Relaxed structures: I-42d MgGeP2(100) on I4/mmm Sr2TiO4(001)

1 cell of MgGeP2(100) on 4 of Sr2TiO4(001), with [010] along [1-10]; the film is strained by +3.7% and −4.5% in the plane and +0.5% along its normal. The learned potential PET-MAD placed the film on the substrate, for up to three pairs of terminations. DFT then relaxed up to 6 Å on each side of the interface, with the rest of the substrate held and the rest of the film rigid, and the same atoms of each slab alone.

The interface (14 Ge, 14 Mg, 48 O, 28 P, 24 Sr and 12 Ti atoms), relaxed in r2SCAN+rVV10:
140
Lattice="3.8813 3.8813 0 -7.7626 7.7626 0 0 0 51.2" pbc="T T F"
O -0.007 3.88 6.645
O 3.875 3.88 6.645
O -3.888 7.762 6.645
O -0.007 7.762 6.645
Sr -1.936 1.946 6.811
Sr 1.946 1.946 6.811
Sr -5.817 5.828 6.811
Sr -1.936 5.828 6.811
Ti 0.002 0.004 8.585
O -0.003 1.942 8.597
Ti -3.879 3.885 8.585
O -1.944 3.882 8.598
Ti 0.002 3.885 8.585
O 1.937 3.882 8.598
O -3.884 5.823 8.597
O -0.003 5.823 8.597
O -5.825 7.764 8.598
Ti -3.879 7.767 8.585
O -1.944 7.764 8.598
O -3.884 9.704 8.597
Sr -1.939 1.944 10.443
Sr 1.942 1.944 10.443
Sr -5.82 5.825 10.443
Sr -1.939 5.825 10.443
O -0.005 3.882 10.598
O 3.876 3.882 10.598
O -3.886 7.763 10.598
O -0.005 7.763 10.598
O -1.941 1.941 12.911
O 1.941 1.941 12.911
O -5.822 5.822 12.911
O -1.941 5.822 12.911
Sr 0 0 13.069
Sr -3.881 3.881 13.069
Sr 0 3.881 13.069
Sr -3.881 7.763 13.069
Ti -1.941 1.941 14.9
O 0 1.941 14.9
Ti 1.941 1.941 14.9
O -1.941 3.881 14.9
O 1.941 3.881 14.9
Ti -5.822 5.822 14.9
O -3.881 5.822 14.9
Ti -1.941 5.822 14.9
O 0 5.822 14.9
O -5.822 7.763 14.9
O -1.941 7.763 14.9
O -3.881 9.703 14.9
Sr 0 0 16.731
Sr -3.881 3.881 16.731
Sr 0 3.881 16.731
Sr -3.881 7.763 16.731
O -1.941 1.941 16.89
O 1.941 1.941 16.89
O -5.822 5.822 16.89
O -1.941 5.822 16.89
O -3.921 7.883 19.1
O 3.747 3.927 19.188
O 0.068 7.6 19.209
O 0.009 3.908 19.321
Sr -1.949 9.692 19.329
Sr 1.919 1.965 19.368
Sr -1.855 5.793 19.371
Sr 1.927 5.817 19.413
O -3.848 5.811 20.939
O -5.898 7.776 21.038
Ti -3.839 3.911 21.124
Ti -3.863 7.76 21.102
Ti -3.876 11.626 21.061
O -1.909 7.773 21.153
O -3.883 9.739 21.172
O -0.022 1.909 21.289
O 1.935 3.832 21.301
O -1.92 3.877 21.277
Ti 0.001 3.864 21.342
O 0.035 5.83 21.419
O -4.132 7.679 22.861
Sr -5.841 5.941 23.032
Sr 2.104 5.555 23.13
Sr -1.972 5.976 23.077
O -3.872 4.318 23.153
Sr -5.73 9.607 23.164
O 0.041 3.736 23.41
O -3.913 11.573 23.531
P -3.357 3.576 24.599
P -2.794 7.942 25.099
Mg -0.639 3.965 25.392
Mg -3.705 11.435 25.541
Ge -4.875 7.634 26.054
Ge -0.911 7.954 26.36
P -4.747 9.717 27.127
P -0.591 1.942 27.16
P -0.457 5.822 27.198
P -4.508 5.949 27.609
Ge 1.268 2.052 28.621
Ge 1.372 5.863 28.6
Mg -2.799 9.762 28.741
Mg -2.379 5.87 28.776
P 1.306 3.962 29.925
P -2.682 3.84 30.115
P -6.36 7.929 30.114
P -2.579 7.827 30.29
Mg -0.628 3.937 31.556
Mg 3.231 3.955 31.559
Ge -4.527 7.834 31.556
Ge -0.633 7.821 31.558
P -4.519 5.887 32.821
P -0.539 5.989 33.001
P -4.623 9.662 33.002
P -0.638 2.005 33.177
Ge 1.307 1.999 34.444
Mg -2.591 5.895 34.445
Ge 1.296 5.893 34.442
Mg -2.569 9.759 34.443
P 1.303 3.946 35.708
P -2.682 3.84 35.888
P -6.36 7.929 35.888
P -2.579 7.827 36.064
Mg -0.628 3.937 37.33
Mg 3.231 3.955 37.332
Ge -4.527 7.834 37.329
Ge -0.633 7.821 37.331
P -4.519 5.887 38.594
P -0.539 5.989 38.774
P -4.623 9.662 38.775
P -0.638 2.005 38.95
Mg -2.541 9.979 40.103
Ge 1.278 1.984 40.245
Ge 1.31 5.876 40.218
Mg -2.603 5.854 40.25
P -2.527 8.025 41.539
P 1.306 3.931 41.575
P -2.717 3.715 41.755
P -6.227 7.992 41.766
Mg -4.363 10.837 42.741
Mg -0.756 4.556 42.961
Ge -0.775 8.023 43.028
Ge -4.239 8.194 43.108
P -3.81 6.17 44.342
P -1.614 6.316 44.553

The strained slab of I-42d MgGeP2(100) alone (14 Ge, 14 Mg and 28 P atoms), relaxed in r2SCAN+rVV10:
56
Lattice="3.8813 3.8813 0 -7.7626 7.7626 0 0 0 33.6" pbc="T T F"
P -3.04 4.935 6.697
P -2.875 7.141 6.9
Ge -4.928 7.556 8.152
Ge -0.848 7.965 8.226
Mg -1.303 4.071 8.296
Mg -7.593 7.678 8.447
P -0.474 6.023 9.521
P -4.705 9.551 9.482
P -0.667 1.998 9.663
P -4.735 5.846 9.708
Ge 1.292 2.025 10.983
Mg -2.591 5.907 11.001
Ge 1.275 5.859 11.019
Mg -2.82 9.73 11.132
P 1.279 3.93 12.289
P -2.715 3.837 12.474
P -6.393 7.927 12.473
P -2.612 7.825 12.649
Mg -0.66 3.935 13.915
Mg 3.199 3.953 13.918
Ge -4.559 7.832 13.915
Ge -0.666 7.819 13.917
P -4.552 5.885 15.18
P -0.571 5.987 15.36
P -4.655 9.659 15.361
P -0.671 2.003 15.536
Ge 1.275 1.997 16.804
Mg -2.623 5.893 16.805
Ge 1.263 5.891 16.801
Mg -2.601 9.757 16.802
P 1.27 3.944 18.067
P -2.715 3.837 18.247
P -6.393 7.927 18.247
P -2.612 7.825 18.423
Mg -0.66 3.935 19.689
Mg 3.199 3.953 19.691
Ge -4.559 7.832 19.688
Ge -0.666 7.819 19.69
P -4.552 5.885 20.953
P -0.571 5.987 21.133
P -4.655 9.659 21.134
P -0.671 2.003 21.309
Mg -2.574 9.976 22.462
Ge 1.245 1.982 22.604
Mg -2.635 5.852 22.609
Ge 1.278 5.874 22.577
P 1.274 3.929 23.934
P -2.56 8.023 23.898
P -2.749 3.713 24.114
P -6.259 7.99 24.125
Mg -4.396 10.835 25.101
Mg -0.789 4.554 25.32
Ge -0.807 8.021 25.387
Ge -4.271 8.192 25.467
P -3.843 6.168 26.701
P -1.647 6.314 26.913

The interface (14 Ge, 14 Mg, 48 O, 28 P, 24 Sr and 12 Ti atoms), relaxed in r2SCAN+rVV10:
140
Lattice="3.8813 3.8813 0 -7.7626 7.7626 0 0 0 51.84" pbc="T T F"
O -0.007 3.88 6.61
O 3.875 3.88 6.61
O -3.888 7.762 6.61
O -0.007 7.762 6.61
Sr -1.936 1.946 6.777
Sr 1.946 1.946 6.777
Sr -5.817 5.828 6.777
Sr -1.936 5.828 6.777
Ti 0.002 0.004 8.55
Ti -3.879 3.885 8.55
Ti 0.002 3.885 8.55
Ti -3.879 7.767 8.55
O -0.003 1.942 8.562
O -1.944 3.882 8.564
O 1.937 3.882 8.564
O -3.884 5.823 8.562
O -0.003 5.823 8.562
O -5.825 7.764 8.564
O -1.944 7.764 8.564
O -3.884 9.704 8.562
Sr -1.939 1.944 10.409
Sr 1.942 1.944 10.409
Sr -5.82 5.825 10.409
Sr -1.939 5.825 10.409
O -0.005 3.882 10.563
O 3.876 3.882 10.563
O -3.886 7.763 10.563
O -0.005 7.763 10.563
O -1.941 1.941 12.876
O 1.941 1.941 12.876
O -5.822 5.822 12.876
O -1.941 5.822 12.876
Sr 0 0 13.035
Sr -3.881 3.881 13.035
Sr 0 3.881 13.035
Sr -3.881 7.763 13.035
Ti -1.941 1.941 14.866
O 0 1.941 14.866
Ti 1.941 1.941 14.866
O -1.941 3.881 14.866
O 1.941 3.881 14.866
Ti -5.822 5.822 14.866
O -3.881 5.822 14.866
Ti -1.941 5.822 14.866
O 0 5.822 14.866
O -5.822 7.763 14.866
O -1.941 7.763 14.866
O -3.881 9.703 14.866
Sr 0 0 16.697
Sr -3.881 3.881 16.697
Sr 0 3.881 16.697
Sr -3.881 7.763 16.697
O -1.941 1.941 16.855
O 1.941 1.941 16.855
O -5.822 5.822 16.855
O -1.941 5.822 16.855
O -3.866 7.647 19.13
O -0.011 0.119 19.152
O -0.043 3.817 19.189
O -3.829 3.945 19.16
Sr -1.881 1.892 19.335
Sr -5.84 5.876 19.325
Sr -1.987 5.851 19.324
Sr -5.833 9.665 19.34
Ti -3.879 3.879 21.027
O -3.892 9.703 20.991
Ti -0.013 3.88 21.087
O -0.003 5.834 21.08
O -1.9 7.754 21.111
O -1.955 3.879 21.224
O 1.909 3.895 21.164
O -5.822 7.756 21.166
Ti -3.873 7.775 21.17
Ti -3.9 11.616 21.224
O -0.005 1.975 21.326
O -3.879 5.784 21.28
O -3.764 7.908 23
Sr 1.911 5.762 23.065
Sr -5.874 5.884 23.082
Sr -1.981 5.923 23.076
Sr -5.718 9.537 23.123
O -3.913 11.45 23.066
O -0.052 4.221 23.17
O -0.03 7.495 23.305
P 0.093 3.426 24.684
P -3.952 4.377 24.84
Ge -4.915 7.707 26.053
Mg -1.824 3.968 26.32
Ge -1.96 7.819 26.317
Mg 1.857 3.912 26.445
P -5.337 5.902 27.479
P -5.434 9.545 27.595
P -1.437 5.991 27.715
P -1.497 2 27.861
Ge 0.521 1.934 29.094
Ge 0.41 5.859 29.137
Mg -3.401 9.764 29.092
Mg -3.478 5.848 29.15
P 0.444 3.89 30.372
P -3.545 3.81 30.572
P -7.224 7.9 30.571
P -3.442 7.798 30.747
Mg -1.491 3.908 32.013
Mg 2.368 3.925 32.015
Ge -5.39 7.805 32.012
Ge -1.496 7.791 32.014
P -5.382 5.857 33.278
P -1.402 5.96 33.457
P -5.486 9.632 33.458
P -1.502 1.976 33.633
Ge 0.444 1.969 34.901
Mg -3.454 5.866 34.902
Ge 0.432 5.864 34.899
Mg -3.432 9.729 34.899
P 0.44 3.917 36.164
P -3.545 3.81 36.345
P -7.224 7.9 36.344
P -3.442 7.798 36.52
Mg -1.491 3.908 37.786
Mg 2.368 3.925 37.789
Ge -5.39 7.805 37.785
Ge -1.496 7.791 37.788
P -5.382 5.857 39.051
P -1.402 5.96 39.231
P -5.486 9.632 39.231
P -1.502 1.976 39.407
Mg -3.46 6.022 40.638
Ge 0.449 1.989 40.684
Ge 0.442 5.881 40.665
Mg -3.449 9.821 40.719
P -3.51 3.922 41.983
P 0.316 3.922 41.976
P -7.177 7.996 42.276
P -3.492 7.907 42.404
Ge -1.443 7.35 43.302
Mg 2.24 4.493 43.462
Ge -5.368 7.124 43.53
Mg -1.673 3.982 43.775
P -0.829 6.111 45.071
P 1.308 5.984 45.214

The strained slab of I-42d MgGeP2(100) alone (14 Ge, 14 Mg and 28 P atoms), relaxed in r2SCAN+rVV10:
56
Lattice="3.8813 3.8813 0 -7.7626 7.7626 0 0 0 34.56" pbc="T T F"
P 0.341 4.896 6.976
P 0.275 7.036 7.103
Mg -1.545 4.063 8.478
Mg 1.887 4.047 8.718
Ge -4.674 7.761 8.706
Ge -0.887 7.708 8.901
P -5.501 5.864 9.752
P -5.584 9.586 9.916
P -1.487 2.088 10.229
P -1.489 5.934 10.216
Ge 0.445 1.968 11.509
Ge 0.429 5.84 11.54
Mg -3.613 5.879 11.534
Mg -3.516 9.751 11.464
P 0.462 3.901 12.799
P -3.552 3.818 12.955
P -7.23 7.908 12.954
P -3.449 7.806 13.13
Mg -1.498 3.915 14.396
Mg 2.361 3.933 14.399
Ge -5.396 7.813 14.396
Ge -1.503 7.799 14.398
P -5.389 5.865 15.661
P -1.408 5.967 15.841
P -5.493 9.64 15.842
P -1.508 1.984 16.017
Ge 0.437 1.977 17.285
Mg -3.461 5.874 17.285
Ge 0.426 5.872 17.282
Mg -3.438 9.737 17.283
P 0.433 3.925 18.548
P -3.552 3.818 18.728
P -7.23 7.908 18.727
P -3.449 7.806 18.904
Mg -1.498 3.915 20.169
Mg 2.361 3.933 20.172
Ge -5.396 7.813 20.169
Ge -1.503 7.799 20.171
P -5.389 5.865 21.434
P -1.408 5.967 21.614
P -5.493 9.64 21.615
P -1.508 1.984 21.79
Ge 0.436 5.889 23.048
Mg -3.467 6.03 23.021
Ge 0.442 1.997 23.067
Mg -3.456 9.829 23.103
P -3.517 3.93 24.366
P 0.309 3.93 24.359
P -7.184 8.004 24.659
P -3.499 7.915 24.788
Ge -1.45 7.358 25.685
Mg 2.233 4.501 25.845
Ge -5.374 7.132 25.913
Mg -1.679 3.99 26.159
P -0.835 6.119 27.454
P 1.302 5.992 27.598
